Relaxed crystal structures

Fe2Ge (P-62m), relaxed in r2SCAN:
{"group": "P-62m", "cell": {"a": 6.528, "c": 3.047}, "sites": [["Fe", "3f", 0.2732, 0, 0], ["Fe", "3g", 0.6107, 0, 0.5], ["Ge", "2c", "1/3", "2/3", 0], ["Ge", "1b", 0, 0, 0.5]]}

Mn2FeCo3AlSi (Pmm2), relaxed in r2SCAN:
{"group": "Pmm2", "cell": {"a": 4.003, "b": 4, "c": 5.678}, "sites": [["Si", "1a", 0, 0, 0], ["Mn", "1d", 0.5, 0.5, 0.0049], ["Mn", "1a", 0, 0, 0.5105], ["Al", "1d", 0.5, 0.5, 0.5114], ["Fe", "1b", 0, 0.5, 0.2465], ["Co", "1c", 0.5, 0, 0.2491], ["Co", "1b", 0, 0.5, 0.7642], ["Co", "1c", 0.5, 0, 0.7653]]}

MnFeCoGe (P42/mmc), relaxed in revTPSS:
{"group": "P4_2/mmc", "cell": {"a": 4.019, "c": 5.53}, "sites": [["Mn", "2c", 0, 0.5, 0], ["Ge", "2d", 0, 0.5, 0.5], ["Fe", "2e", 0, 0, 0.25], ["Co", "2f", 0.5, 0.5, 0.25]]}

MnFeCoSi (P42/mmc), relaxed in r2SCAN:
{"group": "P4_2/mmc", "cell": {"a": 3.966, "c": 5.477}, "sites": [["Mn", "2c", 0, 0.5, 0], ["Si", "2d", 0, 0.5, 0.5], ["Fe", "2e", 0, 0, 0.25], ["Co", "2f", 0.5, 0.5, 0.25]]}
